Relaxed point defects in CuSi2P3 (Imm2)

Each is one defect in a periodic cell, named by the atoms that it adds and removes. Nearby atoms may have rearranged, and its site needn't be the most stable one. Unless it was free, the lattice is the bulk crystal's, which may come from another functional.

One Cu vacancy (Cu8P27Si18), relaxed in r2SCAN:
53
Lattice="11.0324 0 0 -5.5162 -5.5228 7.9097 0 -22.0914 15.8195" pbc="T T T"
P 3.671 -1.832 1.326
P 7.361 -1.832 1.326
P 0 -1.711 1.268
Si 1.766 -1.837 2.573
Si 9.266 -1.837 2.573
P -1.837 -3.676 3.953
P 1.837 -3.676 3.953
P 5.516 -3.677 3.958
Si 3.705 -3.714 5.243
Si 7.327 -3.714 5.243
Cu 0 -7.36 5.28
Cu 0 -3.686 5.28
P 0 -9.202 6.591
P 3.685 -9.194 6.597
P 7.347 -9.194 6.597
P 0 -5.523 6.594
P 3.738 -5.523 6.63
P 7.294 -5.523 6.63
Si -1.834 -5.523 7.842
Si 1.834 -5.523 7.842
Si 1.81 -9.197 7.87
Cu 5.516 -9.154 7.947
Si 9.222 -9.197 7.87
P -1.837 -11.046 9.234
P 1.837 -11.046 9.234
P 5.516 -11.046 9.206
Si 3.718 -11.046 10.505
Si 7.314 -11.046 10.505
Cu 0 -14.728 10.552
Cu 0 -11.046 10.562
P 0 -16.569 11.865
P 3.68 -16.569 11.866
P 7.352 -16.569 11.866
P 0 -12.892 11.868
P 3.68 -12.892 11.863
P 7.353 -12.892 11.863
Si 1.81 -16.569 13.145
Si 9.222 -16.569 13.145
Cu 5.516 -16.569 13.195
Si -1.811 -12.854 13.153
Si 1.811 -12.854 13.153
P -1.831 -18.42 14.507
P 1.831 -18.42 14.507
P 5.516 -18.412 14.501
Si 3.706 -18.417 15.78
Si 7.327 -18.417 15.78
Cu 0 -18.461 15.857
P 0 -20.38 17.088
P -3.671 -20.259 17.145
P 3.671 -20.259 17.145
Si -1.766 -20.255 18.392
Si 1.766 -20.255 18.392
Cu 5.516 -23.932 18.462
